Relaxed surfaces of Y2TeSe (R3m)

Miller indices refer to the conventional cell with roughly a = 4.1 Å, c = 21.6 Å. A slab's termination, or an adsorbate's site, needn't be the most stable one. Unless it was free, the lattice is the bulk crystal's, which may come from another functional.

A (01-12) slab with N added as an adsorbate (1 N, 6 Se, 6 Te and 12 Y atoms), relaxed in RPBE with the first 16 atoms held:
25
Lattice="-8.2918 0 0 -4.1459 -7.7284 0 0 0 23.912" pbc="T T F"
Te -8.292 -6.577 6.263
Te -4.146 -6.577 6.263
Y -6.219 -0.99 7.075
Y -2.073 -0.99 7.075
Se -8.292 -2.956 7.432
Se -4.146 -2.956 7.432
Y -10.365 -4.955 8.135
Y -6.219 -4.955 8.135
Te -10.365 -7.634 9.814
Te -6.219 -7.634 9.814
Y -8.292 -2.221 10.318
Y -4.146 -2.221 10.318
Se -10.365 -4.075 10.973
Se -6.219 -4.075 10.973
Y -8.292 -6.021 11.598
Y -4.146 -6.021 11.598
Te -8.29 -1.015 13.114
Te -4.144 -1 13.471
Y -6.305 -3.307 13.588
Y -1.984 -3.306 13.587
Se -4.144 -4.878 14.41
Se -8.291 -5.064 14.658
Y -10.753 -7.06 15.119
Y -5.821 -7.063 15.125
N -4.139 -7.545 16.168

A (01-12) slab (6 Se, 6 Te and 12 Y atoms), relaxed in RPBE with the first 16 atoms held:
24
Lattice="-8.2918 0 0 -4.1459 -7.7284 0 0 0 23.912" pbc="T T F"
Te -8.292 -6.577 6.263
Te -4.146 -6.577 6.263
Y -6.219 -0.99 7.075
Y -2.073 -0.99 7.075
Se -8.292 -2.956 7.432
Se -4.146 -2.956 7.432
Y -10.365 -4.955 8.135
Y -6.219 -4.955 8.135
Te -10.365 -7.634 9.814
Te -6.219 -7.634 9.814
Y -8.292 -2.221 10.318
Y -4.146 -2.221 10.318
Se -10.365 -4.075 10.973
Se -6.219 -4.075 10.973
Y -8.292 -6.021 11.598
Y -4.146 -6.021 11.598
Te -8.291 -1.058 13.266
Te -4.148 -1.058 13.263
Y -6.218 -3.371 13.625
Y -2.074 -3.369 13.624
Y -10.362 -6.938 14.59
Y -6.222 -6.94 14.589
Se -8.292 -5.009 14.67
Se -4.146 -5.019 14.666
